Relaxed structures from a DFT study of Pd on Al's site at the 1/2⟨110⟩ edge dislocation in Al (Fm-3m)

They can include metastable forms and reference structures, such as a clean host or a free molecule. Learned potentials proposed many of the starting structures, and made any amorphous part.

The defect in the perfect supercell (Al287Pd), relaxed in PBEsol with the first 48 atoms held:
288
Lattice="22.7141 0 0 11.357 20.8642 0 0 0 9.8355" pbc="T T T"
Al 5.679 6.955 0
Al 8.518 6.955 0
Al 11.357 6.955 0
Al 14.196 6.955 0
Al 9.937 2.318 0.82
Al 18.455 9.273 0.82
Al 21.294 9.273 0.82
Al 24.134 9.273 0.82
Al 21.294 16.228 0.82
Al 8.518 4.637 1.639
Al 11.357 4.637 1.639
Al 19.875 11.591 1.639
Al 22.714 11.591 1.639
Al 9.937 0 2.459
Al 7.098 6.955 2.459
Al 9.937 6.955 2.459
Al 12.777 6.955 2.459
Al 21.294 13.91 2.459
Al 17.036 9.273 3.279
Al 19.875 9.273 3.279
Al 22.714 9.273 3.279
Al 25.553 9.273 3.279
Al 9.937 4.637 4.098
Al 21.294 11.591 4.098
Al 5.679 6.955 4.918
Al 8.518 6.955 4.918
Al 11.357 6.955 4.918
Al 14.196 6.955 4.918
Al 9.937 2.318 5.737
Al 18.455 9.273 5.737
Al 21.294 9.273 5.737
Al 24.134 9.273 5.737
Al 21.294 16.228 5.737
Al 8.518 4.637 6.557
Al 11.357 4.637 6.557
Al 19.875 11.591 6.557
Al 22.714 11.591 6.557
Al 9.937 0 7.377
Al 7.098 6.955 7.377
Al 9.937 6.955 7.377
Al 12.777 6.955 7.377
Al 21.294 13.91 7.377
Al 17.036 9.273 8.196
Al 19.875 9.273 8.196
Al 22.714 9.273 8.196
Al 25.553 9.273 8.196
Al 9.937 4.637 9.016
Al 21.294 11.591 9.016
Al 5.676 -0.001 0
Al 11.36 0.001 0.003
Al 14.2 0.001 0.007
Al 17.038 6.952 0.003
Al 19.879 6.953 0.002
Al 22.715 6.955 0.002
Al 25.553 6.953 0
Al 11.35 13.928 0
Al 22.714 13.911 0
Al 28.412 20.857 0
Al 1.417 2.315 0.82
Al 4.258 2.315 0.82
Al 7.098 2.317 0.82
Al 12.777 2.318 0.821
Al 15.619 2.315 0.824
Al 18.461 2.316 0.822
Al 21.297 2.299 0.817
Al 7.097 9.273 0.82
Al 9.936 9.274 0.819
Al 12.773 9.273 0.821
Al 15.615 9.274 0.82
Al 26.973 9.274 0.819
Al 12.785 16.221 0.822
Al 15.611 16.232 0.816
Al 18.453 16.229 0.815
Al 24.135 16.231 0.822
Al 26.974 16.232 0.822
Al 29.801 16.221 0.827
Al 9.936 16.262 0.8
Al 2.836 4.632 1.639
Al 5.677 4.634 1.639
Al 14.198 4.635 1.639
Al 17.04 4.633 1.642
Al 19.881 4.634 1.641
Al 22.712 4.635 1.641
Al 8.517 11.593 1.637
Al 11.353 11.594 1.637
Al 14.192 11.594 1.637
Al 17.032 11.593 1.637
Al 25.555 11.594 1.638
Al 28.395 11.593 1.639
Al 11.337 18.548 1.607
Al 14.175 18.541 1.631
Al 17.029 18.546 1.638
Al 19.871 18.545 1.637
Al 22.717 18.546 1.641
Al 25.558 18.549 1.646
Al 28.412 18.545 1.637
Al 31.256 18.549 1.612
Al 12.758 20.855 2.448
Al 7.097 0.001 2.46
Al 12.778 0.003 2.464
Al 21.296 0.005 2.481
Al 4.258 6.955 2.459
Al 15.618 6.953 2.46
Al 18.459 6.952 2.461
Al 21.296 6.955 2.462
Al 24.133 6.953 2.461
Al 9.935 13.914 2.455
Al 12.77 13.911 2.456
Al 15.61 13.911 2.453
Al 18.452 13.911 2.456
Al 24.134 13.913 2.459
Al 26.976 13.913 2.459
Al 29.815 13.912 2.462
Al 15.605 20.858 2.453
Al 26.982 20.861 2.461
Al 29.83 20.859 2.454
Al 2.835 2.313 3.278
Al 5.676 2.315 3.279
Al 8.517 2.317 3.28
Al 11.357 2.317 3.279
Al 14.198 2.314 3.283
Al 17.041 2.314 3.282
Al 19.878 2.316 3.281
Al 22.715 2.316 3.278
Al 5.679 9.274 3.276
Al 8.516 9.273 3.276
Al 11.354 9.274 3.277
Al 14.193 9.274 3.277
Al 11.352 16.238 3.257
Al 14.193 16.231 3.276
Al 17.032 16.23 3.275
Al 19.874 16.227 3.277
Al 22.713 16.227 3.279
Al 25.553 16.23 3.28
Al 28.395 16.23 3.286
Al 31.233 16.238 3.263
Al 4.256 4.634 4.099
Al 7.096 4.633 4.098
Al 12.779 4.635 4.098
Al 15.621 4.634 4.1
Al 18.46 4.636 4.101
Al 21.297 4.633 4.1
Al 24.132 4.636 4.099
Al 7.1 11.592 4.098
Al 9.934 11.595 4.096
Al 12.771 11.592 4.096
Al 15.611 11.594 4.096
Al 18.452 11.593 4.098
Al 24.136 11.595 4.098
Al 26.975 11.594 4.097
Al 12.771 18.546 4.094
Al 15.614 18.544 4.094
Al 18.455 18.545 4.096
Al 21.294 18.546 4.098
Al 24.134 18.547 4.1
Al 26.975 18.548 4.102
Al 29.817 18.546 4.103
Al 32.651 18.546 4.098
Al 5.678 -0.002 4.916
Al 8.518 0.001 4.918
Al 11.357 0.001 4.919
Al 14.2 -0.002 4.922
Al 17.038 6.954 4.92
Al 19.878 6.954 4.92
Al 22.715 6.955 4.92
Al 25.552 6.953 4.921
Al 8.516 13.912 4.918
Al 11.353 13.912 4.915
Al 14.19 13.914 4.914
Al 17.034 13.914 4.914
Al 19.874 13.911 4.917
Al 22.714 13.911 4.916
Al 25.555 13.913 4.917
Al 28.396 13.915 4.919
Al 11.355 20.854 4.933
Al 14.193 20.862 4.91
Al 28.395 20.861 4.92
Al 31.237 20.854 4.939
Al 1.416 2.316 5.735
Al 4.256 2.315 5.737
Al 7.097 2.315 5.738
Al 12.779 2.317 5.74
Al 15.622 2.317 5.743
Al 18.462 2.317 5.74
Al 21.297 2.313 5.742
Al 7.099 9.275 5.736
Al 9.936 9.273 5.734
Al 12.773 9.276 5.735
Al 15.614 9.275 5.737
Al 26.974 9.273 5.737
Al 9.935 16.223 5.715
Al 12.759 16.233 5.742
Al 15.606 16.232 5.736
Al 18.454 16.225 5.732
Al 24.134 16.227 5.736
Al 26.983 16.234 5.743
Al 29.83 16.237 5.748
Al 2.837 4.635 6.558
Al 5.677 4.634 6.559
Al 14.199 4.635 6.559
Al 17.04 4.634 6.56
Al 19.879 4.634 6.56
Al 22.715 4.635 6.559
Al 8.52 11.593 6.556
Al 11.351 11.594 6.555
Al 14.191 11.595 6.554
Al 17.034 11.593 6.557
Al 25.555 11.594 6.558
Al 28.395 11.596 6.557
Al 11.332 18.543 6.584
Al 14.177 18.547 6.559
Al 17.03 18.544 6.551
Al 19.871 18.547 6.556
Al 22.717 18.547 6.559
Al 25.56 18.546 6.558
Al 31.252 18.544 6.59
Al 28.414 18.551 6.566
Al 1.43 0.007 7.369
Al 12.779 -0.001 7.381
Al 18.447 0.006 7.375
Al 4.259 6.954 7.377
Al 15.617 6.954 7.377
Al 18.458 6.955 7.376
Al 21.296 6.954 7.377
Al 24.134 6.955 7.376
Al 9.934 13.929 7.38
Al 12.771 13.912 7.374
Al 15.612 13.913 7.372
Al 18.454 13.909 7.375
Al 24.134 13.911 7.377
Al 26.974 13.913 7.376
Al 29.814 13.913 7.377
Al 32.653 20.83 7.397
Al 15.615 20.86 7.375
Al 18.453 20.861 7.374
Al 26.977 20.86 7.38
Al 2.838 2.317 8.197
Al 5.676 2.313 8.198
Al 8.517 2.317 8.197
Al 11.357 2.318 8.198
Al 14.2 2.317 8.202
Al 17.038 2.318 8.2
Al 19.882 2.3 8.197
Al 22.711 2.298 8.198
Al 5.679 9.275 8.197
Al 8.517 9.273 8.195
Al 11.353 9.275 8.195
Al 14.194 9.276 8.194
Al 14.177 16.235 8.197
Al 17.031 16.227 8.189
Al 19.872 16.227 8.194
Al 22.716 16.23 8.199
Al 25.556 16.229 8.197
Al 28.41 16.238 8.199
Al 11.332 16.256 8.205
Al 31.252 16.26 8.205
Al 4.259 4.635 9.018
Al 7.097 4.636 9.017
Al 12.777 4.637 9.017
Al 15.617 4.637 9.02
Al 18.462 4.633 9.016
Al 21.297 4.626 9.017
Al 24.13 4.633 9.013
Al 7.101 11.595 9.019
Al 9.934 11.602 9.015
Al 12.77 11.595 9.016
Al 15.615 11.591 9.012
Al 18.454 11.591 9.015
Al 24.134 11.592 9.015
Al 26.973 11.593 9.014
Al 12.736 18.546 9.018
Al 15.609 18.546 9.012
Al 18.45 18.546 9.011
Al 21.294 18.546 9.016
Al 24.139 18.547 9.02
Al 26.979 18.547 9.019
Al 29.853 18.546 9.014
Pd 32.651 18.545 9.016
Al 8.515 -0.002 9.833
Al 8.52 13.93 9.834
Al 14.194 13.91 9.832
Al 17.031 13.911 9.829
Al 19.874 13.911 9.834
Al 25.555 13.914 9.834
Al 28.393 13.911 9.834
Al 31.256 20.836 9.827
Al 34.051 20.832 9.827
Al 14.178 20.854 9.833
